Relaxed structures: Sr3Ir on amorphous HfO2

The learned potential PET-MAD made the oxide and the electrode by melting and quenching. DFT then relaxed the atoms toward forces of 0.1 eV/Å.

A periodic stack of oxide and electrode (Hf42Ir7O84Sr20), relaxed in r2SCAN:
153
Lattice="10.5 0 0 0 10.5 0 0 0 24.4849" pbc="T T T"
O 5.675 4.414 0.002
Hf 6.13 0.833 0.145
O 2.96 5.064 0.272
O 2.538 8.154 0.314
O 8.869 0.874 0.387
Hf 0.633 0.981 0.467
O 7.11 9.549 0.485
O 8.932 7.622 0.571
O 0.169 9.49 0.683
Hf 7.572 4.079 0.867
Hf 4.611 5.598 1.226
Hf 0.623 7.571 1.223
O 5.104 7.664 1.387
O 6.87 2.232 1.598
Hf 7.139 7.802 1.598
O 4.772 0.894 1.711
Hf 3.193 2.32 1.672
O 1.403 3.263 1.726
Hf 3.756 9.353 1.676
O 6.883 5.782 1.751
O 2.217 0.351 1.852
O 9.1 3.601 2.211
O 4.369 3.83 2.273
O 10.401 1.045 2.455
Hf 8.488 1.606 2.629
O 0.725 5.962 2.562
O 2.098 8.35 2.735
O 10.055 8.307 3.077
O 4.258 6.055 3.342
O 7.258 0.204 3.393
Hf 0.35 3.996 3.365
Hf 0.745 9.95 3.414
O 7.362 7.969 3.574
O 4.618 9.54 3.559
Hf 5.292 1.098 3.84
O 3.338 2.114 3.763
Hf 2.254 6.809 4.083
Hf 4.106 4.081 4.431
O 2.127 4.798 4.367
O 8.529 2.352 4.521
O 5.914 2.991 4.491
Hf 9.283 6.953 4.499
O 9.716 4.963 4.718
Hf 5.668 6.888 4.714
O 0.764 2.55 4.848
O 9.778 10.393 4.822
O 7.463 5.902 4.998
O 2.071 10.051 4.976
Hf 7.701 9.743 5.167
O 0.737 7.087 5.347
O 3.624 7.592 5.318
Hf 7.558 3.924 5.445
O 5.983 0.314 5.63
Hf 4.211 9.582 5.644
Hf 2.541 1.543 5.711
O 5.144 5.253 5.73
O 6.072 8.408 5.947
O 8.825 8.161 5.99
Hf 9.758 1.632 6.091
O 3.291 3.318 6.244
Sr 0.902 4.664 6.622
O 9.172 3.401 6.84
O 8.183 0.437 6.857
Sr 0.545 9.034 6.914
O 3.815 0.455 7.125
O 0.958 1.104 7.057
Hf 6.143 0.853 7.76
Sr 4.775 4.317 8.037
Sr 7.407 7.949 8.152
Sr 8.236 3.799 9.084
Sr 3.002 0.822 9.338
Ir 6.042 10.166 9.888
Ir 5.783 2.181 10.126
Sr 4.405 7.436 10.482
Ir 7.164 6.167 10.586
Sr 8.979 0.254 11.063
Sr 10.234 7.109 11.06
Ir 5.707 4.339 11.271
Sr 2.726 4.083 12.305
Sr 2.048 9.754 12.788
Sr 8.328 4.239 12.95
Sr 5.757 1.408 13.069
Sr 6.99 7.84 13.151
Ir 9.838 9.097 13.402
Ir 5.51 4.798 13.748
Sr 10.389 0.832 15.297
Sr 9.989 7.023 15.474
Sr 3.76 7.09 15.459
Ir 6.55 5.948 15.762
Sr 4.249 3.324 15.995
Sr 8.25 3.703 16.977
Sr 7.036 8.949 17.119
O 1.692 7.32 17.328
O 1.119 0.409 17.541
O 3.721 5.275 17.477
O 9.545 8.337 17.598
Hf 1.877 5.365 17.921
O 3.948 1.984 18.029
Hf 5.62 5.959 18.152
Hf 0.857 8.955 18.199
O 4.97 7.998 18.446
O 1.35 3.335 18.557
O 6.307 3.944 18.676
Hf 2.218 1.482 18.902
O 7.825 1.759 19.031
O 9.375 4.644 19.003
O 6.063 10.472 19.137
Hf 5.675 1.976 19.232
Hf 9.012 7.041 19.294
O 2.392 9.751 19.511
O 7.103 6.218 19.733
Hf 4.436 9.433 19.694
O 7.942 8.66 19.789
O 1.73 5.488 19.927
O 0.301 7.945 19.872
O 10.167 10.431 20.14
Hf 8.206 0.092 20.18
Hf 7.726 4.209 20.26
O 4.518 5.994 20.337
O 4.043 1.127 20.41
Hf 0.442 3.93 20.401
O 1.564 2.149 20.82
O 6.394 2.676 20.979
O 9.356 5.834 21.119
O 9.235 3.051 21.245
O 5.018 8.745 21.424
Hf 0.846 9.284 21.43
Hf 6.059 6.916 21.491
Hf 2.994 5.719 21.561
O 2.22 7.622 21.841
O 6.806 5.021 21.941
O 3.764 3.722 21.995
O 8.025 0.205 22.217
Hf 3.061 1.676 22.189
O 1.286 4.51 22.268
O 2.542 10.171 22.331
O 10.057 8.313 22.604
Hf 5.632 3.522 22.672
O 7.484 7.571 22.797
Hf 9.031 1.954 22.91
O 4.497 6.631 22.893
O 10.494 0.355 22.986
Hf 9.142 6.441 22.996
Hf 3.597 8.518 23.106
O 4.902 1.647 23.22
O 7.254 2.53 23.661
Hf 8.939 9.481 23.892
O 8.741 4.763 23.975
O 10.438 2.743 24.071
O 2.405 1.995 24.185
O 0.432 6.217 24.215
Hf 1.169 4.37 24.273
O 4.59 9.803 24.322

A periodic stack of oxide and electrode (Hf42Ir7O84Sr20), relaxed in r2SCAN:
153
Lattice="10.5 0 0 0 10.5 0 0 0 25.8554" pbc="T T T"
Hf 8.392 9.34 0.082
Hf 5.474 6.496 0.357
O 2.089 0.198 0.463
O 9.888 8.031 0.57
O 4.566 10.383 0.913
O 7.187 0.45 1.013
O 6.897 8.264 0.978
O 1.405 5.387 1.197
O 2.128 2.832 1.272
O 4.89 2.39 1.393
O 6.937 5.333 1.44
O 1.787 8.118 1.405
O 4.085 5.22 1.534
O 4.461 7.879 1.613
O 10.208 2.023 1.696
O 9.376 4.642 1.652
O 9.171 9.899 2.097
Hf 3.037 0.73 2.291
Hf 5.968 9.484 2.331
Hf 0.594 3.785 2.436
Hf 8.447 1.264 2.53
Hf 2.891 6.685 2.467
Hf 0.005 8.428 2.587
Hf 4.335 3.648 2.782
O 1.421 10.297 3.08
Hf 8.016 5.172 3.215
O 8.93 7.081 3.227
O 6.619 0.748 3.378
O 4.168 9.908 3.378
O 2.433 4.531 3.467
O 8.27 3.129 3.589
O 1.245 7.027 3.702
O 3.435 2.119 3.779
O 5.589 4.587 3.925
O 10.064 4.736 4.125
O 3.995 7.196 4.146
O 0.807 2.363 4.181
O 6.713 8.822 4.154
O 9.092 0.838 4.422
O 10.108 8.961 4.609
Hf 0.641 0.12 4.938
O 7.237 6.13 5.142
Hf 8.394 7.845 5.114
Hf 4.106 9.075 5.236
Hf 7.145 0.222 5.26
Hf 9.541 2.788 5.338
Hf 2.394 3.314 5.267
Hf 0.752 5.874 5.317
Hf 5.042 5.893 5.487
O 2.347 9.82 5.825
O 2.981 5.258 5.915
O 5.278 0.112 6.07
O 0.717 4.009 6.21
O 9.75 6.7 6.234
O 7.493 1.963 6.286
O 0.077 1.292 6.522
O 4.926 7.676 6.513
O 7.935 9.315 6.481
O 3.465 2.454 6.657
O 5.542 4.484 6.93
Hf 5.508 2.349 7.022
Sr 8.009 5.234 7.466
Sr 2.445 0.793 8.124
Sr 6.029 9.047 8.319
Sr 8.769 1.153 8.461
Sr 3.454 4.773 8.469
Ir 5.521 1.572 9.362
Ir 3.576 2.653 10.412
Ir 7.109 0.309 10.767
Sr 9.051 8.394 11.148
Sr 6.815 3.443 11.325
Sr 0.821 2.554 11.498
Ir 9.085 0.722 12.134
Sr 4.232 0.463 12.258
Ir 3.964 3.77 12.542
Sr 2.176 6.234 12.559
Sr 7.195 10.167 14.138
Ir 5.453 2.986 14.262
Sr 5.653 6.048 14.301
Sr 8.678 3.093 14.489
Sr 0.525 9.912 14.454
Sr 2.612 3.13 15.198
Ir 6.495 1.709 16.067
Sr 4.216 10.309 16.931
Sr 8.909 7.431 17.242
Sr 2.406 6.624 17.565
Sr 5.919 3.912 17.731
Sr 9.078 1.399 18.025
O 2.188 0.701 18.407
O 0.363 7.555 18.853
O 3.246 8.508 18.993
Hf 1.349 9.415 19.083
O 4.034 3.306 19.445
O 4.798 0.253 19.49
O 6.894 8.327 19.649
O 7.638 0.502 19.665
O 8.793 5.432 19.839
O 7.035 3.188 19.895
Hf 3.147 1.531 19.955
O 5.034 6.326 20.047
O 10.133 10.133 20.008
O 9.875 2.456 20.145
Hf 4.899 8.775 20.141
O 1.907 5.537 20.254
Hf 7.085 6.474 20.457
Hf 3.74 4.897 20.597
Hf 0.175 6.533 20.609
Hf 6.233 1.471 20.683
Hf 8.3 9.565 20.867
O 2.066 10.374 20.859
Hf 8.606 3.708 21.088
Hf 0.251 1.13 21.437
O 8.859 7.555 21.357
O 1.997 2.401 21.464
O 1.099 7.941 21.649
O 6.39 10.053 21.637
O 4.401 1.492 21.664
O 7.168 5.099 22.021
O 4.117 8.635 21.955
O 9.946 5.278 22.161
O 9.023 0.285 22.333
O 4.424 4.329 22.313
O 6.513 7.444 22.275
O 7.098 2.434 22.396
O 9.891 2.622 22.659
Hf 2.274 9.167 22.657
O 1.381 0.471 23.238
Hf 3.121 1.685 23.195
Hf 8.26 6.505 23.253
Hf 5.918 9.03 23.384
Hf 5.953 4.082 23.582
Hf 0.121 4.226 23.752
Hf 8.424 1.718 23.88
O 3.857 10.295 23.998
O 7.928 8.333 24.186
O 6.823 0.22 24.341
O 4.652 2.463 24.309
O 1.692 5.41 24.337
O 1.828 2.859 24.483
O 1.86 8.309 24.471
O 6.942 5.761 24.681
O 9.703 5.888 24.825
O 4.947 8.007 24.854
O 4.674 4.99 24.977
O 9.553 0.479 25.181
O 7.08 2.87 25.244
O 9.78 3.107 25.244
Hf 0.946 6.9 25.638
Hf 5.633 1.329 25.691
Hf 2.871 4.481 25.705
Hf 0.712 1.555 25.81
Hf 8.287 4.543 25.788
Hf 3.34 8.899 25.814
